Relaxed structures: Ir(001) on LiF(001) (rock salt structure)

The metal film is strained to fit the substrate, and the learned potential PET-MAD placed it. DFT then relaxed the substrate's upper half and the film's two nearest planes, with the rest of the film rigid.

The interface (45 F, 40 Ir and 45 Li atoms), relaxed in r2SCAN+rVV10:
130
Lattice="8.4285 0 0 0 8.4285 0 0 0 28.0117" pbc="T T F"
F 1.404 1.407 5.5
F 4.214 1.407 5.5
F 7.023 1.407 5.5
F 1.404 4.216 5.5
F 4.214 4.216 5.5
F 7.023 4.216 5.5
F 1.404 7.026 5.5
F 4.214 7.026 5.5
F 7.023 7.026 5.5
Li 0 0.003 5.559
Li 2.81 0.003 5.559
Li 5.619 0.003 5.559
Li 0 2.812 5.559
Li 2.81 2.812 5.559
Li 5.619 2.812 5.559
Li 0 5.622 5.559
Li 2.81 5.622 5.559
Li 5.619 5.622 5.559
F 0 0.002 7.512
F 2.81 0.002 7.512
F 5.619 0.002 7.512
Li 1.405 1.407 7.5
Li 4.215 1.407 7.5
Li 7.024 1.407 7.5
F 0 2.812 7.512
F 2.81 2.812 7.512
F 5.619 2.812 7.512
Li 1.405 4.216 7.5
Li 4.215 4.216 7.5
Li 7.024 4.216 7.5
F 0 5.621 7.512
F 2.81 5.621 7.512
F 5.619 5.621 7.512
Li 1.405 7.026 7.5
Li 4.215 7.026 7.5
Li 7.024 7.026 7.5
Li 0 0 9.497
Li 2.809 0 9.497
Li 5.619 0 9.497
F 1.405 1.405 9.497
F 4.214 1.405 9.497
F 7.024 1.405 9.497
Li 0 2.809 9.497
Li 2.809 2.809 9.497
Li 5.619 2.809 9.497
F 1.405 4.214 9.497
F 4.214 4.214 9.497
F 7.024 4.214 9.497
Li 0 5.619 9.497
Li 2.809 5.619 9.497
Li 5.619 5.619 9.497
F 1.405 7.024 9.497
F 4.214 7.024 9.497
F 7.024 7.024 9.497
F 0.007 0.006 11.491
F 2.809 0.011 11.483
F 5.629 0.001 11.481
Li 1.409 1.411 11.492
Li 4.22 1.408 11.489
Li 7.031 1.4 11.49
F 0.001 2.807 11.503
F 2.801 2.814 11.492
F 5.625 2.804 11.489
Li 1.399 4.217 11.491
Li 4.209 4.213 11.488
Li 7.02 4.207 11.49
F 2.799 5.619 11.482
F 5.619 5.609 11.48
F 8.425 5.611 11.49
Li 1.404 7.029 11.489
Li 4.215 7.025 11.483
Li 7.027 7.018 11.488
Li 2.837 0.016 13.445
Li 2.797 5.646 13.444
Li 5.596 5.605 13.439
F 4.217 7.027 13.446
Li 5.637 8.405 13.441
F 1.425 1.427 13.536
F 4.233 1.409 13.479
F 7.048 1.381 13.524
Li 2.814 2.83 13.471
Li 5.611 2.793 13.464
Li 8.425 2.805 13.482
F 1.379 4.231 13.531
F 4.193 4.218 13.476
F 7.003 4.187 13.519
Li 8.41 5.62 13.465
F 1.407 7.041 13.48
F 7.027 7.002 13.474
Li 0.019 8.417 13.468
Ir 5.047 0.191 16.512
Ir 7.573 1.033 16.481
Ir 1.686 1.878 16.476
Ir 4.209 2.726 16.498
Ir 6.729 3.573 16.483
Ir 0.84 4.418 16.478
Ir 3.371 5.26 16.509
Ir 5.888 6.101 16.513
Ir 8.421 6.94 16.498
Ir 2.528 7.778 16.508
Ir 8.423 2.726 18.344
Ir 0.831 0.201 18.353
Ir 3.358 1.042 18.36
Ir 5.897 1.888 18.355
Ir 2.518 3.562 18.353
Ir 5.055 4.408 18.361
Ir 7.586 5.25 18.355
Ir 1.677 6.091 18.36
Ir 4.207 6.939 18.37
Ir 6.739 7.788 18.362
Ir 5.051 0.196 20.321
Ir 7.579 1.039 20.321
Ir 1.679 1.882 20.321
Ir 4.208 2.725 20.321
Ir 6.736 3.567 20.321
Ir 0.836 4.41 20.321
Ir 3.365 5.253 20.321
Ir 5.893 6.096 20.321
Ir 8.422 6.939 20.321
Ir 2.522 7.782 20.321
Ir 0.836 0.196 22.238
Ir 3.365 1.039 22.238
Ir 5.893 1.882 22.238
Ir 8.422 2.725 22.238
Ir 2.522 3.567 22.238
Ir 5.051 4.41 22.238
Ir 7.579 5.253 22.238
Ir 1.679 6.096 22.238
Ir 4.208 6.939 22.238
Ir 6.736 7.782 22.238

The substrate's slab alone (45 F and 45 Li atoms), relaxed in r2SCAN+rVV10:
90
Lattice="8.4285 0 0 0 8.4285 0 0 0 28.0117" pbc="T T F"
F 1.404 1.407 5.5
F 4.214 1.407 5.5
F 7.023 1.407 5.5
F 1.404 4.216 5.5
F 4.214 4.216 5.5
F 7.023 4.216 5.5
F 1.404 7.026 5.5
F 4.214 7.026 5.5
F 7.023 7.026 5.5
Li 0 0.003 5.559
Li 2.81 0.003 5.559
Li 5.619 0.003 5.559
Li 0 2.812 5.559
Li 2.81 2.812 5.559
Li 5.619 2.812 5.559
Li 0 5.622 5.559
Li 2.81 5.622 5.559
Li 5.619 5.622 5.559
F 0 0.002 7.512
F 2.81 0.002 7.512
F 5.619 0.002 7.512
Li 1.405 1.407 7.5
Li 4.215 1.407 7.5
Li 7.024 1.407 7.5
F 0 2.812 7.512
F 2.81 2.812 7.512
F 5.619 2.812 7.512
Li 1.405 4.216 7.5
Li 4.215 4.216 7.5
Li 7.024 4.216 7.5
F 0 5.621 7.512
F 2.81 5.621 7.512
F 5.619 5.621 7.512
Li 1.405 7.026 7.5
Li 4.215 7.026 7.5
Li 7.024 7.026 7.5
Li 0 0 9.497
Li 2.809 0 9.497
Li 5.619 0 9.497
F 1.405 1.405 9.497
F 4.214 1.405 9.497
F 7.024 1.405 9.497
Li 0 2.809 9.497
Li 2.809 2.809 9.497
Li 5.619 2.809 9.497
F 1.405 4.214 9.497
F 4.214 4.214 9.497
F 7.024 4.214 9.497
Li 0 5.619 9.497
Li 2.809 5.619 9.497
Li 5.619 5.619 9.497
F 1.405 7.024 9.497
F 4.214 7.024 9.497
F 7.024 7.024 9.497
Li 1.402 1.402 11.489
Li 4.212 1.402 11.489
Li 7.021 1.402 11.489
F 2.807 2.807 11.477
F 5.616 2.807 11.477
F 8.426 2.807 11.477
Li 1.402 4.211 11.489
Li 4.212 4.211 11.489
Li 7.021 4.211 11.489
F 2.807 5.616 11.477
F 5.616 5.616 11.477
F 8.426 5.616 11.477
Li 1.402 7.021 11.489
Li 4.212 7.021 11.489
Li 7.021 7.021 11.489
F 2.807 8.426 11.477
F 5.616 8.426 11.477
F 8.426 8.426 11.477
Li 2.805 2.808 13.426
Li 5.615 2.808 13.426
Li 8.424 2.808 13.426
Li 2.805 5.617 13.426
Li 5.615 5.617 13.426
Li 8.424 5.617 13.426
Li 2.805 8.427 13.426
Li 5.615 8.427 13.426
Li 8.424 8.427 13.426
F 1.403 1.398 13.485
F 4.212 1.398 13.485
F 7.022 1.398 13.485
F 1.403 4.208 13.485
F 4.212 4.208 13.485
F 7.022 4.208 13.485
F 1.403 7.017 13.485
F 4.212 7.017 13.485
F 7.022 7.017 13.485

The strained film alone (40 Ir atoms), relaxed in r2SCAN+rVV10:
40
Lattice="8.4285 0 0 0 8.4285 0 0 0 28.0117" pbc="T T F"
Ir 5.054 0.191 15.725
Ir 7.582 1.034 15.725
Ir 1.682 1.876 15.725
Ir 4.211 2.719 15.725
Ir 6.739 3.562 15.725
Ir 0.84 4.405 15.725
Ir 3.368 5.248 15.725
Ir 5.897 6.091 15.725
Ir 8.425 6.934 15.725
Ir 2.525 7.776 15.725
Ir 0.84 0.191 17.587
Ir 3.369 1.034 17.587
Ir 5.897 1.876 17.587
Ir 8.426 2.719 17.587
Ir 2.526 3.562 17.587
Ir 5.055 4.405 17.587
Ir 7.583 5.248 17.587
Ir 1.683 6.091 17.587
Ir 4.212 6.934 17.587
Ir 6.74 7.776 17.587
Ir 5.055 0.191 19.552
Ir 7.583 1.034 19.552
Ir 1.683 1.877 19.552
Ir 4.212 2.72 19.552
Ir 6.74 3.563 19.552
Ir 0.84 4.405 19.552
Ir 3.369 5.248 19.552
Ir 5.898 6.091 19.552
Ir 8.426 6.934 19.552
Ir 2.526 7.777 19.552
Ir 0.84 0.191 21.469
Ir 3.369 1.034 21.469
Ir 5.897 1.877 21.469
Ir 8.426 2.72 21.469
Ir 2.526 3.563 21.469
Ir 5.055 4.405 21.469
Ir 7.583 5.248 21.469
Ir 1.683 6.091 21.469
Ir 4.212 6.934 21.469
Ir 6.74 7.777 21.469
